Mg3Y2Lu2Co2 (P2/m)

Mg3Y2Lu2Co2 was built from Mg3Y4Co2 (P2/m; itself a constructed crystal) by replacing 50% of the Y by Lu in an ordered pattern.

How was it computed?
Structure relaxed by r2SCAN in our DFT code. Relaxed separately: the hybrid HSE06 (our DFT code), PBEsol (our DFT code) and the machine-learned potential PET-OMat-S.

Computing times, on virtual CPUs of a shared AMD EPYC server
Method | k-points | One run
r2SCAN (our DFT code) | 4×8×4 | 87 s on 1 CPU
r2SCAN (VASP) | 4×8×4 | not given
PBEsol (our DFT code) | 4×8×4 | 52 s on 1 CPU
r2SCAN (our DFT code, second run) | 4×8×4 | 90 s on 2 CPUs
OFR2 (VASP) | 4×8×4 | not given
HSE06 (our DFT code) | 4×8×4 | 68 s on 6 CPUs
PET-OMat-S | n/a | under 1 s on 1 CPU
One run is the wall time to compute the 9-atom cell from scratch, at fixed geometry with those k-points, plus any analysis of its bands, orbitals and charges, which differs between methods.

The properties listed below are for a state with no moment on Co. HSE06 tends to make a metal's bands too wide and its moments too large, so a GGA is often nearer to measurement. The density of states is a broadened average over interpolated bands, and can be 20% or more from the value at the Fermi level itself.

What does the calculation predict?
Method | Formation energy (eV/atom) | Volume per atom (Å³) | Bulk modulus (GPa) | Density of states within 0.4 eV of E_F (states/eV per atom)
r2SCAN | −0.089 | 23.15 | n/a | 0.80
HSE06 | −0.034 | 23.41 | n/a | 0.54
PBEsol | −0.146 | 22.40 | n/a | 0.88
PET-OMat-S | −0.166 | 23.34 | 45 | n/a

It has no band gap in r2SCAN. It has none in HSE06 either.

What is known of its stability?
At 0 K, PET-OMat-S finds no imaginary vibration in a supercell of 18 atoms. Its r2SCAN energy of mixing from Mg3Y4Co2 and Mg3Lu4Co2 in the P2/m structure is +10 meV/atom.

Where are the atoms?
Monoclinic, P2/m (No. 10), with a = 7.453 Å, b = 3.619 Å, c = 8.204 Å, β = 109.7°
Mg 1b (0, 1/2, 0), 2n (0.295, 1/2, 0.497)
Co 2n (0.641, 1/2, 0.103)
Y 2m (0.102, 0, 0.728)
Lu 2m (0.397, 0, 0.173)